Relaxed structures from a DFT study of the threading screw (c-type) dislocation in InN (P63mc)

They can include metastable forms and reference structures, such as a clean host or a free molecule. Learned potentials proposed many of the starting structures, and made any amorphous part.

A clean dipole's atoms and cell (168 In and 168 N atoms), relaxed in r2SCAN:
336
Lattice="19.5947 -21.4788 2.8662 23.0099 21.4788 -2.8581 0 0 5.722" pbc="T T T"
N 17.17 14.781 -1.556
N 18.928 11.725 -1.525
N 25.98 11.807 -1.514
N 27.737 14.893 -1.496
N 22.449 11.767 -1.431
N 20.667 14.845 -1.349
N 24.197 14.873 -1.337
In 15.334 9.668 -1.073
In 29.57 9.763 -1.09
N 22.405 17.943 -1.081
N 25.942 17.959 -1.144
In 27.779 6.723 -0.861
In 17.114 12.721 -0.932
In 27.783 12.819 -0.9
In 17.131 6.623 -0.81
In 18.899 9.683 -0.825
In 26.004 9.759 -0.831
In 24.247 6.668 -0.659
In 22.454 9.718 -0.741
In 20.661 12.77 -0.746
In 24.217 12.8 -0.737
In 18.867 15.824 -0.67
In 20.694 6.64 -0.648
In 22.422 15.848 -0.565
In 25.984 15.863 -0.635
In 18.938 3.58 -0.458
In 26.035 3.62 -0.476
In 22.49 3.594 -0.393
In 20.627 18.899 -0.3
In 24.177 18.916 -0.303
N 4.708 3.617 -0.228
In 24.281 0.541 -0.055
In 27.785 0.584 -0.06
N 36.558 3.608 -0.045
N 8.323 3.57 0.149
N 11.46 -0.417 0.311
In 2.898 2.546 0.28
In 15.455 -2.527 0.445
In 26.109 -2.531 0.381
N 10.519 0.283 0.416
In 6.439 2.522 0.442
In 38.387 2.533 0.385
N 34.812 6.697 0.418
N 31.518 -3.636 0.535
N 32.976 3.636 0.535
N 10.1 6.576 0.557
In 29.672 -2.524 0.655
In 34.82 2.527 0.658
N 11.847 9.66 0.738
N 33.059 9.778 0.71
In 27.864 -5.617 0.837
In 36.631 5.618 0.839
N 33.219 -6.696 0.9
N 9.907 -3.503 0.874
N 11.99 3.505 0.869
N 31.277 6.7 0.899
N 8.246 -6.586 1.021
In 13.68 -5.616 0.982
In 8.214 5.613 0.981
N 13.646 6.588 1.02
In 11.863 -2.749 1.128
In 10.039 2.745 1.125
N 15.386 9.667 1.1
N 29.52 9.774 1.082
In 29.614 -8.723 1.18
In 11.874 -8.635 1.244
In 10.018 8.636 1.241
N 17.154 12.74 1.239
In 31.372 -5.65 1.302
N 35.06 -3.658 1.306
N 29.436 3.663 1.305
In 33.122 5.649 1.301
N 27.732 6.702 1.308
N 18.923 9.676 1.346
N 25.974 9.758 1.338
N 27.745 12.841 1.272
N 17.167 6.589 1.363
N 22.453 9.714 1.43
N 20.675 12.79 1.426
N 24.203 12.821 1.433
In 10.072 -5.575 1.503
N 6.466 -3.489 1.479
N 15.428 3.493 1.48
In 11.819 5.578 1.501
N 20.705 6.609 1.524
N 24.235 6.637 1.513
N 18.902 15.871 1.502
N 25.96 15.907 1.536
In 8.328 -8.65 1.641
In 33.147 -8.743 1.584
In 13.565 8.653 1.639
In 31.349 8.746 1.583
N 22.425 15.891 1.606
N 38.475 -3.546 1.701
In 33.207 -2.639 1.69
In 31.283 2.627 1.687
N 18.96 3.521 1.716
N 26.022 3.548 1.698
N 22.497 3.538 1.78
In 15.332 11.719 1.767
In 29.568 11.814 1.791
In 34.931 -5.723 1.862
N 8.118 -0.317 1.863
N 13.762 0.325 1.87
In 29.566 5.727 1.861
In 27.788 8.761 1.932
N 20.644 18.964 1.87
N 24.173 18.973 1.868
In 6.537 -5.589 1.972
N 4.63 -0.439 2.045
N 17.257 0.44 2.046
In 15.357 5.594 1.972
In 17.12 8.664 1.958
In 18.898 11.724 2.028
In 26.003 11.8 2.038
In 17.122 14.76 1.997
In 8.251 -2.469 2.086
N 1.114 -0.456 2.093
N 36.629 -0.453 2.125
N 40.185 -0.465 2.122
N 20.777 0.458 2.095
N 24.312 0.467 2.119
N 27.872 0.454 2.123
In 13.642 2.478 2.088
In 20.686 8.681 2.124
In 24.241 8.711 2.116
In 22.448 11.763 2.12
In 27.773 14.86 2.053
In 18.919 5.618 2.224
In 26.036 5.657 2.193
In 20.655 14.813 2.201
In 24.209 14.841 2.214
N 32.821 -0.237 2.318
In 22.48 5.633 2.297
In 4.72 -2.556 2.442
In 36.666 -2.61 2.407
N 31.742 0.233 2.369
In 17.174 2.558 2.443
In 27.833 2.613 2.403
In 25.965 17.901 2.404
N 20.716 -17.867 2.545
N 18.99 -2.619 2.456
N 22.566 -2.61 2.453
N 2.903 2.62 2.454
In 22.412 17.887 2.468
N 17.132 -17.869 2.6
N 15.413 -2.651 2.616
N 26.149 -2.604 2.562
In 20.725 2.564 2.557
In 24.275 2.582 2.562
N 38.348 2.606 2.566
N 6.48 2.652 2.613
N 20.767 -5.665 2.716
N 18.932 -14.819 2.794
N 22.515 -14.821 2.814
N 17.193 -5.666 2.825
N 24.344 -5.663 2.779
N 15.355 -14.807 2.944
N 20.737 -11.768 2.891
N 18.964 -8.714 2.895
N 22.541 -8.716 2.885
N 29.746 -2.69 2.858
In 15.514 -0.508 2.879
In 19.015 -0.506 2.894
In 22.538 -0.502 2.914
In 2.876 0.507 2.893
In 6.373 0.508 2.881
In 41.959 0.503 2.919
N 34.751 2.689 2.86
N 26.099 -14.839 3.02
N 17.161 -11.762 2.968
N 24.317 -11.778 2.982
N 26.117 -8.732 3.042
N 27.908 -5.68 3.013
In 26.057 -0.482 2.961
In 38.441 0.484 2.964
N 36.588 5.681 3.015
In 18.935 -18.93 3.141
N 15.392 -8.701 3.078
In 29.446 -0.615 3.105
In 35.055 0.614 3.109
N 27.899 -11.808 3.238
N 13.593 -11.722 3.208
N 13.624 -5.652 3.154
In 20.779 -3.57 3.23
In 9.674 0.48 3.241
N 8.268 5.654 3.152
In 17.233 -3.568 3.321
In 24.336 -3.565 3.284
N 11.866 -2.627 3.267
In 12.208 -0.472 3.258
N 10.028 2.641 3.259
In 4.66 3.569 3.319
In 20.719 -15.864 3.406
N 29.673 -8.735 3.354
N 11.819 -8.629 3.419
N 10.073 8.631 3.417
In 17.164 -15.863 3.466
In 24.267 -15.869 3.518
In 18.996 -6.643 3.5
In 22.544 -6.64 3.48
N 31.466 -5.663 3.477
In 27.875 -3.591 3.495
In 36.62 3.592 3.498
N 33.03 5.665 3.477
In 18.958 -12.792 3.574
In 22.509 -12.793 3.586
In 20.752 -9.717 3.579
In 26.085 -6.656 3.631
In 15.404 -12.778 3.728
In 17.202 -9.716 3.669
In 24.3 -9.722 3.658
In 15.455 -6.643 3.704
N 10.029 -5.527 3.682
In 13.725 -3.581 3.691
In 8.167 3.582 3.689
N 11.864 5.531 3.68
In 26.058 -12.8 3.77
N 33.208 -8.738 3.758
N 8.278 -8.617 3.815
N 33.362 -2.608 3.849
N 31.129 2.615 3.844
N 13.615 8.621 3.814
N 31.289 8.741 3.757
In 13.642 -9.679 3.922
In 27.846 -9.747 3.897
N 15.382 11.709 3.94
In 11.872 -12.755 4.039
In 29.62 -6.669 3.965
N 35.003 -5.688 4.031
N 29.492 5.693 4.03
In 34.875 6.67 3.966
N 29.517 11.814 3.964
In 11.874 -6.581 4.101
N 6.485 -5.549 4.145
In 31.455 -3.605 4.076
In 33.038 3.607 4.075
N 15.408 5.555 4.145
In 10.017 6.582 4.099
N 17.158 8.642 4.13
N 27.748 8.743 4.102
In 31.378 -9.762 4.259
In 10.105 -9.663 4.288
N 8.203 -2.431 4.267
N 13.692 2.44 4.268
N 20.699 8.66 4.294
N 24.228 8.692 4.288
In 11.786 9.665 4.286
In 33.118 9.764 4.259
In 33.148 -6.699 4.45
In 10.08 -3.482 4.394
In 11.808 3.487 4.389
N 18.942 5.574 4.395
N 26 5.61 4.365
In 31.349 6.701 4.449
N 22.477 5.591 4.467
In 8.325 -6.589 4.567
N 4.698 -2.489 4.613
N 36.741 -2.507 4.577
N 17.194 2.49 4.615
N 27.755 2.509 4.574
In 13.567 6.594 4.566
N 20.729 2.507 4.729
N 24.258 2.517 4.732
In 34.962 -3.701 4.855
In 29.532 3.707 4.855
In 6.529 -3.56 5.024
In 15.368 3.569 5.026
N 15.524 -0.618 5.052
N 19.011 -0.571 5.063
N 22.535 -0.562 5.084
N 26.052 -0.556 5.133
N 2.88 0.571 5.061
N 6.366 0.616 5.051
N 38.444 0.558 5.136
N 41.962 0.564 5.089
In 38.461 -3.618 5.249
In 33.286 -0.862 5.238
N 29.536 -0.552 5.241
N 34.957 0.552 5.246
In 31.203 0.87 5.229
N 18.922 -18.867 5.316
N 20.772 -3.612 5.404
In 8.2 -0.451 5.427
In 13.716 0.478 5.432
N 17.186 -3.617 5.495
N 24.355 -3.609 5.46
N 17.142 -15.815 5.641
N 20.72 -15.814 5.578
In 1.127 -0.523 5.643
In 4.647 -0.53 5.597
In 17.247 0.53 5.598
In 20.764 0.524 5.646
N 24.294 -15.813 5.689
N 18.946 -12.763 5.746
N 18.973 -6.658 5.672
N 22.555 -6.659 5.653
N 27.938 -3.608 5.674
In 36.712 -0.582 5.665
In 40.215 -0.539 5.671
N 22.523 -12.765 5.757
N 17.17 -9.702 5.842
N 20.75 -9.711 5.751
N 24.326 -9.717 5.83
N 26.131 -6.672 5.805
N 26.095 -12.778 5.941
N 15.369 -12.746 5.902
N 15.39 -6.642 5.878
N 13.576 -3.577 5.872
In 18.995 -2.546 6.004
In 22.552 -2.547 6
In 17.151 -17.912 6.146
In 20.709 -17.908 6.093
N 27.893 -9.757 6.071
N 13.587 -9.671 6.097
N 29.683 -6.696 6.138
N 11.814 -12.743 6.213
In 18.943 -14.838 6.342
N 11.792 -6.575 6.282
In 20.768 -5.614 6.265
In 24.322 -5.614 6.327
In 22.491 -14.836 6.363
In 20.735 -11.762 6.441
N 31.439 -9.776 6.433
In 18.978 -8.686 6.446
In 22.529 -8.686 6.434
In 17.221 -5.611 6.376
In 15.401 -14.822 6.491
In 17.187 -11.757 6.518
In 24.285 -11.763 6.531
N 10.045 -9.659 6.462
In 26.031 -14.835 6.568
In 15.429 -8.68 6.628
In 26.082 -8.701 6.59
In 27.845 -11.799 6.785
In 13.64 -11.731 6.757

A clean dipole's atoms and cell (168 In and 168 N atoms, net moment 1 μB), relaxed in r2SCAN:
336
Lattice="19.4483 -21.5421 2.8671 23.0322 21.5421 -2.8538 0 0 5.722" pbc="T T T"
N 29.473 13.347 -1.624
N 18.93 13.331 -1.533
N 22.436 13.354 -1.388
N 25.964 13.366 -1.421
N 20.659 16.466 -1.269
In 15.342 11.274 -1.167
N 24.203 16.462 -1.214
In 29.515 11.285 -0.989
In 17.115 14.331 -0.954
In 17.113 8.205 -0.939
In 18.891 11.274 -0.874
N 22.425 19.551 -0.936
In 27.741 8.216 -0.842
In 25.973 11.298 -0.782
In 27.756 14.381 -0.767
In 20.653 8.191 -0.736
In 24.205 8.202 -0.701
In 22.428 11.286 -0.742
In 20.652 14.375 -0.71
In 24.202 14.374 -0.653
In 18.861 5.111 -0.633
In 25.99 5.116 -0.583
In 18.86 17.455 -0.59
In 22.427 5.122 -0.529
In 22.425 17.446 -0.451
In 25.987 17.446 -0.473
In 24.201 2.055 -0.251
N 10.105 2.265 -0.056
N 34.734 2.271 0.028
In 1.178 1.012 0.079
In 4.73 1.019 0.083
In 40.109 1.022 0.131
N 8.27 5.215 0.108
In 15.301 -1.091 0.179
In 29.542 -1.093 0.248
In 8.299 1.094 0.177
N 36.572 5.225 0.199
In 36.541 1.097 0.251
N 10.088 8.217 0.439
In 6.477 4.101 0.539
In 27.713 -4.1 0.606
In 38.368 4.105 0.61
N 34.764 8.234 0.579
N 11.89 5.159 0.673
N 33.123 -5.167 0.776
N 32.957 5.172 0.775
In 13.628 -4.197 0.947
In 9.972 4.199 0.946
In 8.234 7.222 0.915
N 13.632 8.212 0.873
In 29.461 -7.221 1.025
In 31.205 -4.199 1.038
In 34.874 4.203 1.038
N 31.226 8.229 1.011
N 15.398 11.287 1.006
N 8.205 -5.127 1.244
N 15.395 5.131 1.247
N 17.159 8.2 1.233
N 29.471 11.312 1.183
N 17.158 14.385 1.22
In 11.812 -7.198 1.349
N 36.624 -5.137 1.339
N 9.961 -2.094 1.343
In 12.014 -1.336 1.329
In 11.587 1.337 1.331
N 13.639 2.098 1.347
N 29.456 5.141 1.335
In 11.788 7.202 1.35
N 27.702 8.216 1.33
N 18.921 11.294 1.299
N 34.878 -2.1 1.429
In 32.825 -1.335 1.409
In 33.256 1.337 1.414
N 31.206 2.102 1.427
N 20.668 8.181 1.439
N 22.433 11.3 1.432
N 25.95 11.317 1.391
N 27.726 14.422 1.408
In 10.03 -10.262 1.517
In 33.013 -7.202 1.477
N 4.717 -5.068 1.539
N 18.883 5.072 1.544
In 33.066 7.207 1.477
N 24.196 8.193 1.473
In 13.569 10.267 1.518
N 20.672 14.413 1.465
N 24.195 14.409 1.52
N 22.429 5.084 1.647
N 25.973 5.081 1.594
N 18.893 17.526 1.59
In 31.289 10.273 1.699
In 15.337 13.329 1.696
N 22.431 17.497 1.723
N 25.971 17.498 1.701
In 8.262 -7.206 1.799
In 10.054 -4.179 1.765
N 6.518 -1.962 1.777
N 38.314 -1.965 1.843
N 17.082 1.966 1.781
N 27.767 1.97 1.839
In 13.546 4.183 1.767
In 15.337 7.21 1.802
In 34.777 -4.182 1.86
N 2.955 -1.991 1.899
N 20.645 1.995 1.904
N 24.208 1.996 1.925
In 31.303 4.187 1.857
In 29.516 7.216 1.91
In 17.116 10.261 1.868
In 29.518 13.342 1.926
In 27.741 10.273 1.99
In 18.89 13.332 2.017
In 18.875 7.165 2.092
In 20.658 10.248 2.078
In 24.203 10.26 2.12
In 25.979 13.355 2.127
In 6.522 -4.085 2.203
In 17.077 4.089 2.207
In 22.429 7.172 2.208
In 25.979 7.172 2.153
In 22.426 13.344 2.159
N 18.867 -1.085 2.261
N 22.425 -1.07 2.259
N 25.98 -1.087 2.3
N 1.176 1.074 2.252
N 4.734 1.089 2.256
N 40.102 1.091 2.305
In 27.772 4.091 2.273
In 20.641 16.43 2.277
In 24.205 16.424 2.333
N 15.295 -1.156 2.36
N 29.547 -1.156 2.428
N 8.304 1.159 2.357
N 36.535 1.16 2.431
In 20.645 4.1 2.386
In 24.207 4.1 2.41
In 8.321 -0.993 2.48
In 15.278 0.996 2.483
N 20.643 -4.131 2.574
N 24.2 -4.136 2.598
In 36.514 -0.993 2.555
In 29.566 0.996 2.553
In 22.431 19.491 2.61
N 20.628 -16.395 2.651
N 24.181 -16.387 2.709
N 17.083 -4.151 2.714
In 1.176 -1.033 2.712
In 4.74 -1.028 2.665
In 40.094 -1.026 2.714
In 18.86 1.031 2.67
In 22.424 1.037 2.719
In 25.986 1.03 2.709
N 6.518 4.155 2.711
N 17.073 -16.378 2.754
N 22.407 -13.327 2.832
N 18.864 -7.197 2.84
N 22.415 -7.192 2.783
N 27.756 -4.155 2.778
N 38.325 4.16 2.782
N 18.856 -13.331 2.864
N 20.635 -10.261 2.874
N 24.184 -10.255 2.916
N 25.974 -7.205 2.901
N 25.95 -13.311 2.978
N 17.089 -10.268 3.005
In 2.95 2.034 3.049
N 15.308 -13.294 3.069
N 27.747 -10.283 3.129
N 15.312 -7.237 3.085
N 13.536 -4.253 3.119
In 17.113 -2.031 3.129
In 20.651 -2.03 3.055
In 24.191 -2.033 3.075
In 6.487 2.035 3.126
N 10.065 4.256 3.118
N 8.289 7.241 3.083
N 29.519 -7.245 3.193
N 31.297 -4.258 3.209
In 27.729 -2.034 3.186
In 38.354 2.039 3.19
N 34.783 4.263 3.21
In 18.862 -17.456 3.285
In 22.397 -17.461 3.264
N 13.514 -10.248 3.3
In 22.416 -5.109 3.341
In 18.891 -5.113 3.396
In 25.944 -5.117 3.445
In 20.637 -14.381 3.473
In 24.161 -14.373 3.533
N 31.31 -10.262 3.481
In 20.65 -8.2 3.522
N 11.733 -7.172 3.523
In 13.587 -2.138 3.509
In 10.011 2.141 3.508
N 11.867 7.176 3.524
In 17.105 -14.367 3.588
In 18.884 -11.297 3.606
In 22.405 -11.288 3.565
In 24.171 -8.194 3.557
In 31.258 -2.14 3.588
In 34.833 2.148 3.591
In 25.923 -11.276 3.7
N 9.968 -10.237 3.689
In 17.136 -8.219 3.668
N 33.091 -7.182 3.652
In 15.394 -5.169 3.663
In 29.438 -5.171 3.75
In 8.206 5.172 3.661
N 32.989 7.188 3.651
N 13.632 10.241 3.691
In 15.347 -11.266 3.816
In 27.693 -8.224 3.764
In 36.642 5.176 3.752
In 13.586 -14.317 3.881
N 9.98 -4.041 3.947
N 13.62 4.045 3.949
N 31.234 10.26 3.871
N 15.406 13.318 3.868
In 29.477 -11.278 3.994
In 13.578 -8.203 3.989
N 8.212 -7.146 3.974
N 34.847 -4.045 4.042
N 31.232 4.054 4.039
N 15.388 7.15 3.976
In 10.022 8.208 3.988
N 17.161 10.235 4.041
In 31.245 -8.206 4.126
N 29.473 7.163 4.084
In 34.835 8.212 4.127
In 11.8 -11.274 4.163
In 11.839 -5.137 4.223
N 11.736 -0.578 4.168
N 11.871 0.593 4.155
N 32.96 0.612 4.227
In 11.761 5.141 4.224
N 27.711 10.254 4.162
In 32.99 -5.14 4.327
N 33.095 -0.558 4.258
In 33.088 5.147 4.326
N 18.906 7.124 4.266
N 25.96 7.133 4.327
N 20.681 10.23 4.251
N 24.199 10.246 4.294
In 10.038 -8.208 4.422
N 6.482 -4.012 4.383
N 17.117 4.016 4.387
N 22.437 7.138 4.38
In 13.561 8.213 4.424
N 27.739 4.02 4.453
N 20.661 4.048 4.56
N 24.201 4.049 4.584
In 31.294 8.218 4.562
N 8.213 -0.846 4.683
N 15.387 0.851 4.686
In 8.269 -5.152 4.794
N 4.709 -0.955 4.841
N 36.618 -0.846 4.757
N 29.463 0.851 4.755
N 18.891 0.959 4.845
In 15.331 5.157 4.797
In 36.56 -5.157 4.888
In 9.86 -2.143 4.929
N 1.173 -0.974 4.886
N 40.119 -0.952 4.889
N 22.427 0.978 4.892
N 25.961 0.956 4.885
In 13.741 2.148 4.932
In 29.518 5.163 4.884
In 34.977 -2.145 5.015
In 31.103 2.154 5.011
In 4.739 -5.107 5.084
N 20.646 -2.084 5.228
N 24.204 -2.089 5.249
N 2.955 2.088 5.222
N 17.085 -2.118 5.305
In 6.502 -2.025 5.319
In 17.098 2.029 5.323
N 6.516 2.122 5.302
N 22.406 -17.407 5.436
In 2.952 -2.051 5.445
N 27.763 -2.123 5.362
In 38.332 -2.025 5.386
In 27.748 2.029 5.382
N 38.319 2.128 5.366
N 18.849 -17.402 5.457
N 22.421 -5.143 5.512
In 20.648 2.055 5.45
N 20.634 -14.346 5.643
N 18.868 -5.151 5.568
N 25.976 -5.16 5.618
N 24.185 -14.341 5.703
N 22.413 -11.277 5.735
N 20.642 -8.211 5.693
N 24.192 -8.207 5.727
N 13.497 -2.263 5.667
N 31.348 -2.27 5.747
N 17.074 -14.333 5.759
N 18.864 -11.284 5.775
N 17.099 -8.228 5.836
N 15.331 -5.212 5.832
In 18.87 -1.015 5.809
In 22.423 -1.008 5.807
In 25.973 -1.018 5.848
In 18.858 -19.505 5.935
N 25.959 -11.27 5.869
N 27.74 -8.244 5.934
N 29.508 -5.221 5.919
N 13.529 -14.293 6.049
N 15.301 -11.255 5.986
In 20.652 -4.077 6.125
In 24.186 -4.082 6.148
In 20.633 -16.429 6.201
N 29.535 -11.29 6.166
N 13.513 -8.213 6.161
In 17.105 -16.42 6.304
In 24.157 -16.425 6.259
N 11.739 -11.275 6.335
N 31.316 -8.23 6.3
In 22.411 -7.157 6.335
In 17.123 -4.097 6.264
In 18.877 -13.345 6.416
In 22.398 -13.338 6.384
In 20.644 -10.25 6.425
In 18.888 -7.165 6.392
N 11.71 -5.156 6.394
In 25.913 -13.32 6.532
In 24.165 -10.241 6.469
In 25.943 -7.171 6.452
In 15.355 -13.313 6.621
In 17.125 -10.262 6.559
N 9.968 -8.208 6.593
In 15.366 -7.218 6.64
In 27.701 -10.272 6.681
In 13.571 -10.26 6.849
In 31.248 -10.264 7.03
N 18.845 -19.449 8.108
